Relaxed structures: P-3m1 Ta2C(01-11) on P4/mmm NbIr(100)

4 cells of Ta2C(01-11) on 6 of NbIr(100), with [1-213] along [010]; the film is strained by −1.0% and −4.4% in the plane and +1.9% along its normal. The learned potential PET-MAD placed the film on the substrate, for up to three pairs of terminations. DFT then relaxed up to 6 Å on each side of the interface, with the rest of the substrate held and the rest of the film rigid, and the same atoms of each slab alone.

The interface (20 C, 30 Ir, 30 Nb and 40 Ta atoms), relaxed in r2SCAN+rVV10:
120
Lattice="-5.7058 0 0 -2.8529 -11.5709 0 0 0 38.4" pbc="T T F"
Nb -5.706 -11.569 6.992
Nb -2.853 -11.569 6.992
Nb -5.706 -7.712 6.992
Nb -2.853 -7.712 6.992
Nb -5.706 -3.855 6.992
Nb -2.853 -3.855 6.992
Ir -7.132 -9.643 8.189
Ir -4.279 -9.643 8.189
Ir -4.279 -5.786 8.189
Ir -1.426 -5.786 8.189
Ir -4.279 -1.929 8.189
Ir -1.426 -1.929 8.189
Nb -5.706 -7.713 9.711
Nb -2.853 -7.713 9.711
Nb -5.706 -3.856 9.711
Nb -2.853 -3.856 9.711
Nb -2.853 0.001 9.711
Nb 0 0.001 9.711
Ir -7.132 -9.643 11.124
Ir -4.279 -9.643 11.124
Ir -4.279 -5.786 11.124
Ir -1.426 -5.786 11.124
Ir -4.279 -1.929 11.124
Ir -1.426 -1.929 11.124
Nb -5.706 -7.714 12.545
Nb -2.853 -7.714 12.545
Nb -5.706 -3.857 12.545
Nb -2.853 -3.857 12.545
Nb -2.853 0 12.545
Nb 0 0 12.545
Ir -7.132 -9.642 13.971
Ir -4.279 -9.642 13.971
Ir -4.279 -5.786 13.971
Ir -1.426 -5.786 13.971
Ir -4.279 -1.929 13.971
Ir -1.426 -1.929 13.971
Nb -5.716 -7.75 15.322
Nb -2.867 -7.75 15.302
Nb -2.859 -3.764 15.442
Nb -5.705 -3.757 15.456
Nb -5.697 -0.035 15.483
Nb -2.848 -0.043 15.475
Ir -4.285 -5.737 16.726
Ir -1.428 -5.72 16.748
Ir -7.098 -9.786 16.923
Ir -4.253 -9.806 16.882
Ir -1.456 -1.855 16.892
Ir -4.321 -1.845 16.901
Nb -5.623 -7.688 18.011
Nb -2.742 -7.676 17.959
Nb -5.756 -4.069 18.402
Nb -2.933 -4.094 18.391
Nb -5.72 -11.42 18.719
Nb -2.861 -11.329 18.776
Ir -1.798 -2.135 19.503
Ir -4.062 -9.053 19.627
Ir -7.103 -6.088 19.643
Ir -4.213 -6 19.616
Ir -4.696 -1.992 19.597
Ir -6.955 -9.248 19.736
Ta -5.859 -4.308 21.435
Ta -5.245 -7.291 21.613
Ta -4.513 -10.192 21.73
C -1.928 -3.249 21.718
Ta -0.8 -1.41 21.706
C -6.362 -9.098 21.792
C -6.987 -6.153 21.753
C -2.681 -0.392 21.783
Ta -7.372 -10.941 21.941
Ta -2.466 -7.98 21.865
Ta -3.076 -5.068 21.884
Ta -3.712 -2.204 21.95
Ta -6.789 -6.091 23.939
Ta -6.111 -8.988 23.985
Ta -1.764 -3.216 23.976
Ta -2.506 -0.326 24.03
C -7.194 -10.828 24.141
C -2.218 -7.926 24.108
C -2.909 -5.045 24.11
C -3.599 -2.158 24.162
Ta -4.041 -6.872 24.313
Ta -4.732 -3.98 24.319
Ta -3.321 -9.767 24.354
Ta -5.443 -1.094 24.353
Ta -6.944 -10.757 26.325
Ta -1.951 -7.864 26.325
Ta -2.664 -4.971 26.325
Ta -3.378 -2.079 26.325
C -3.082 -9.708 26.541
C -3.795 -6.816 26.541
C -4.508 -3.923 26.541
C -5.221 -1.03 26.541
Ta -4.21 -11.552 26.762
Ta -4.924 -8.659 26.762
Ta -5.637 -5.767 26.762
Ta -6.35 -2.874 26.762
Ta -2.822 -9.651 28.751
Ta -3.535 -6.759 28.751
Ta -4.248 -3.866 28.751
Ta -4.961 -0.973 28.751
C -3.947 -11.479 28.954
C -4.661 -8.586 28.954
C -5.374 -5.693 28.954
C -6.087 -2.8 28.954
Ta -5.785 -10.414 29.099
Ta -6.498 -7.521 29.099
Ta -1.506 -4.629 29.099
Ta -2.219 -1.736 29.099
Ta -3.792 -11.437 31.088
Ta -4.506 -8.544 31.088
Ta -5.219 -5.652 31.088
Ta -5.932 -2.759 31.088
C -5.591 -10.355 31.411
Ta -7.365 -9.268 31.393
C -6.304 -7.462 31.411
Ta -2.372 -6.375 31.393
C -1.312 -4.57 31.411
Ta -3.086 -3.482 31.393
C -2.025 -1.677 31.411
Ta -3.799 -0.59 31.393

The strained slab of P-3m1 Ta2C(01-11) alone (20 C and 40 Ta atoms), relaxed in r2SCAN+rVV10:
60
Lattice="-5.7058 0 0 -2.8529 -11.5709 0 0 0 23.04" pbc="T T F"
C -6.278 -9.047 6.611
C -6.991 -6.154 6.611
C -1.999 -3.262 6.611
C -2.712 -0.369 6.611
Ta -4.471 -10.122 6.659
Ta -5.185 -7.229 6.659
Ta -5.898 -4.337 6.659
Ta -0.905 -1.444 6.659
Ta -7.35 -10.858 6.97
Ta -2.357 -7.966 6.97
Ta -3.07 -5.073 6.97
Ta -3.784 -2.18 6.97
Ta -6.058 -8.979 8.949
Ta -6.771 -6.087 8.949
Ta -1.778 -3.194 8.949
Ta -2.491 -0.301 8.949
C -7.175 -10.814 9.13
C -2.183 -7.921 9.13
C -2.896 -5.029 9.13
C -3.609 -2.136 9.13
Ta -3.304 -9.756 9.326
Ta -4.017 -6.863 9.326
Ta -4.73 -3.971 9.326
Ta -5.443 -1.078 9.326
Ta -6.922 -10.745 11.304
Ta -7.635 -7.853 11.304
Ta -2.643 -4.96 11.304
Ta -3.356 -2.067 11.304
C -3.06 -9.697 11.521
C -3.773 -6.804 11.521
C -4.487 -3.911 11.521
C -5.2 -1.018 11.521
Ta -4.189 -11.54 11.742
Ta -4.902 -8.648 11.742
Ta -5.615 -5.755 11.742
Ta -6.328 -2.862 11.742
Ta -2.8 -9.64 13.731
Ta -3.513 -6.747 13.731
Ta -4.226 -3.854 13.731
Ta -4.939 -0.961 13.731
C -3.925 -11.467 13.933
C -4.639 -8.574 13.933
C -5.352 -5.681 13.933
C -6.065 -2.789 13.933
Ta -5.763 -10.403 14.079
Ta -6.477 -7.51 14.079
Ta -1.484 -4.617 14.079
Ta -2.197 -1.724 14.079
Ta -3.771 -11.426 16.068
Ta -4.484 -8.533 16.068
Ta -5.197 -5.64 16.068
Ta -5.91 -2.747 16.068
C -5.569 -10.344 16.39
Ta -7.343 -9.256 16.372
C -6.282 -7.451 16.39
Ta -2.351 -6.364 16.372
C -1.29 -4.558 16.39
Ta -3.064 -3.471 16.372
C -2.003 -1.665 16.39
Ta -3.777 -0.578 16.372

The interface (20 C, 30 Ir, 30 Nb and 40 Ta atoms), relaxed in r2SCAN+rVV10:
120
Lattice="-5.7058 0 0 -2.8529 -11.5709 0 0 0 38.4" pbc="T T F"
Ir -7.128 -9.64 6.849
Ir -4.275 -9.64 6.849
Ir -7.128 -5.783 6.849
Ir -4.275 -5.783 6.849
Ir -4.275 -1.926 6.849
Ir -1.422 -1.926 6.849
Nb -5.705 -11.565 8.004
Nb -2.852 -11.565 8.004
Nb -5.705 -7.708 8.004
Nb -2.852 -7.708 8.004
Nb -5.705 -3.851 8.004
Nb -2.852 -3.851 8.004
Ir -7.131 -9.642 9.555
Ir -4.279 -9.642 9.555
Ir -7.131 -5.785 9.555
Ir -4.279 -5.785 9.555
Ir -4.279 -1.928 9.555
Ir -1.426 -1.928 9.555
Nb -5.708 -11.568 10.979
Nb -2.855 -11.568 10.979
Nb -5.708 -7.711 10.979
Nb -2.855 -7.711 10.979
Nb -5.708 -3.854 10.979
Nb -2.855 -3.854 10.979
Ir -7.132 -9.642 12.412
Ir -4.279 -9.642 12.412
Ir -4.279 -5.786 12.412
Ir -1.426 -5.786 12.412
Ir -4.279 -1.929 12.412
Ir -1.426 -1.929 12.412
Nb -5.706 -7.714 13.838
Nb -2.853 -7.714 13.838
Nb -5.706 -3.857 13.838
Nb -2.853 -3.857 13.838
Nb -2.853 0 13.838
Nb 0 0 13.838
Ir -4.283 -9.626 15.229
Ir -7.142 -9.627 15.259
Ir -4.276 -5.778 15.256
Ir -1.429 -5.774 15.261
Ir -4.281 -1.954 15.256
Ir -1.418 -1.95 15.261
Nb -5.671 -7.694 16.633
Nb -5.701 -0.006 16.593
Nb -2.858 -0.01 16.575
Nb -2.831 -7.698 16.68
Nb -5.741 -3.884 16.71
Nb -2.902 -3.852 16.673
Ir -4.367 -9.697 18.023
Ir -7.22 -9.673 18.144
Ir -1.448 -5.814 18.145
Ir -4.181 -1.879 18.132
Ir -1.335 -1.866 18.131
Ir -4.297 -5.8 18.157
Nb -2.442 -3.83 19.442
Nb -5.654 -11.498 19.454
Nb -6.123 -7.726 19.491
Nb -0.028 -0.011 19.546
Nb -3.379 -7.982 19.605
Nb -5.247 -3.656 19.635
Ta -7.359 -9.811 21.574
Ta -3.885 -1.219 21.646
C -3.433 -8.711 21.805
Ta -2.335 -6.869 21.815
C -5.013 -3.024 21.802
C -5.649 -0.083 21.777
C -4.213 -5.88 21.871
Ta -3.172 -4.062 21.904
Ta -1.108 -1.919 21.928
Ta -4.589 -10.544 21.963
Ta -5.26 -7.683 22.105
Ta -6.067 -4.851 22.086
Ta -3.282 -8.718 24.041
Ta -4.777 -2.905 24.044
Ta -5.456 -0.023 23.982
Ta -4.031 -5.82 24.133
C -4.429 -10.544 24.193
C -0.882 -1.848 24.183
C -5.123 -7.654 24.261
C -5.856 -4.747 24.251
Ta -6.257 -9.485 24.412
Ta -1.984 -3.681 24.449
Ta -2.7 -0.798 24.395
Ta -6.977 -6.585 24.451
Ta -4.178 -10.464 26.411
Ta -4.891 -7.571 26.411
Ta -5.604 -4.679 26.411
Ta -0.612 -1.786 26.411
C -6.022 -9.415 26.627
C -6.735 -6.523 26.627
C -1.742 -3.63 26.627
C -2.456 -0.737 26.627
Ta -7.15 -11.259 26.848
Ta -2.158 -8.367 26.848
Ta -2.871 -5.474 26.848
Ta -3.584 -2.581 26.848
Ta -5.762 -9.358 28.837
Ta -6.475 -6.466 28.837
Ta -1.482 -3.573 28.837
Ta -2.196 -0.68 28.837
C -6.887 -11.186 29.04
C -7.601 -8.293 29.04
C -2.608 -5.4 29.04
C -3.321 -2.508 29.04
Ta -3.019 -10.121 29.185
Ta -3.733 -7.229 29.185
Ta -4.446 -4.336 29.185
Ta -5.159 -1.443 29.185
Ta -6.732 -11.144 31.174
Ta -7.446 -8.252 31.174
Ta -2.453 -5.359 31.174
Ta -3.166 -2.466 31.174
C -2.825 -10.062 31.497
Ta -4.599 -8.975 31.479
C -3.538 -7.17 31.497
Ta -5.312 -6.082 31.479
C -4.251 -4.277 31.497
Ta -6.026 -3.19 31.479
C -4.965 -1.384 31.497
Ta -1.033 -0.297 31.479
